Relaxed structures: LaGaO3/NaSbO3 on SrTiO3(001)

Each layer is strained to the substrate's lattice, and an alloy is one ordered cell. In a superlattice, the layers' middles were held while the interfaces relaxed.

A superlattice of the two layers (Ga11La11Na13O72Sb13), relaxed in r2SCAN:
120
Lattice="5.524 0 0 0 5.524 0 0 0 46.1723" pbc="T T T"
O 3.993 1.303 0.377
O 4.265 4.031 0.385
O 0.342 0.067 1.927
O 2.405 2.817 1.938
La 5.494 2.661 1.978
La 2.759 5.456 1.975
O 4.047 1.31 3.628
O 4.22 4.065 3.624
Ga 5.513 0.008 3.878
Ga 2.772 2.779 3.923
O 1.294 1.488 4.161
O 1.471 4.244 4.161
La 2.736 0.107 5.834
O 3.143 2.724 5.842
La 0.03 2.871 5.836
O 5.147 5.483 5.827
O 1.249 1.516 7.479
O 1.513 4.278 7.479
Ga 0 0 7.768
Ga 2.762 2.762 7.768
O 4.011 1.246 8.057
O 4.275 4.008 8.057
O 0.384 0.052 9.71
La 5.494 2.642 9.71
O 2.378 2.814 9.71
La 2.792 5.404 9.71
O 4.011 1.246 11.363
O 4.275 4.008 11.363
Ga 0 0 11.652
Ga 2.762 2.762 11.652
O 1.249 1.516 11.941
O 1.513 4.278 11.941
La 2.732 0.12 13.594
O 3.146 2.71 13.594
La 0.03 2.882 13.594
O 5.14 5.472 13.594
O 1.237 1.529 15.244
O 1.514 4.282 15.234
Ga 5.519 0.002 15.528
Ga 2.769 2.769 15.528
O 3.998 1.235 15.815
O 4.277 4.008 15.799
O 0.374 0.021 17.449
La 5.515 2.672 17.433
O 2.409 2.815 17.449
La 2.792 5.431 17.518
O 4.114 1.342 19.114
O 4.237 4.041 19.153
Ga 0.019 0.001 19.387
Ga 2.749 2.743 19.383
O 1.281 1.471 19.593
O 1.423 4.18 19.632
Na 2.727 0.081 21.093
La 0.024 2.843 21.103
O 3.127 2.624 21.403
O 5.092 5.491 21.403
O 1.548 4.29 22.886
O 1.129 1.59 23.004
Sb 2.764 2.724 23.303
Sb 5.496 5.499 23.296
O 4.397 3.856 23.576
O 3.916 1.146 23.699
O 0.496 0.074 25.192
Na 5.485 2.552 25.217
O 2.267 2.907 25.197
Na 2.793 5.322 25.236
O 4.35 3.939 26.741
O 3.933 1.176 26.75
Sb 2.763 2.758 27.102
Sb 5.523 5.515 27.1
O 1.164 1.582 27.426
O 1.595 4.342 27.451
Na 2.718 0.186 29.017
O 3.258 2.637 28.999
Na 0.046 2.945 29.013
O 5.027 5.402 28.998
O 1.167 1.585 30.56
O 1.595 4.347 30.56
Sb 0 0 30.905
Sb 2.762 2.762 30.905
O 3.929 1.177 31.25
O 4.357 3.939 31.25
O 0.491 0.118 32.813
Na 5.479 2.575 32.813
O 2.271 2.88 32.813
Na 2.807 5.337 32.813
O 3.929 1.177 34.377
O 4.357 3.939 34.377
Sb 0 0 34.722
Sb 2.762 2.762 34.722
O 1.167 1.585 35.067
O 1.595 4.347 35.067
Na 2.717 0.187 36.63
O 3.253 2.644 36.63
Na 0.045 2.949 36.63
O 5.033 5.406 36.63
O 1.168 1.577 38.181
O 1.59 4.342 38.179
Sb 2.757 2.76 38.534
Sb 0.001 5.521 38.547
O 3.926 1.174 38.876
O 4.354 3.935 38.876
Na 5.47 2.566 40.446
O 2.249 2.88 40.427
Na 2.808 5.336 40.447
O 0.495 0.116 40.454
O 3.935 1.186 41.978
O 4.344 3.942 41.976
Sb 2.764 2.757 42.32
Sb 5.517 5.52 42.376
O 1.19 1.575 42.712
O 1.594 4.324 42.708
Na 2.733 0.162 44.238
O 3.274 2.642 44.225
Na 0.051 2.959 44.246
O 5.052 5.404 44.253
O 1.169 1.657 45.998
O 1.635 4.409 45.997
Ga 0.019 0.031 46.064
Sb 2.755 2.803 46.085
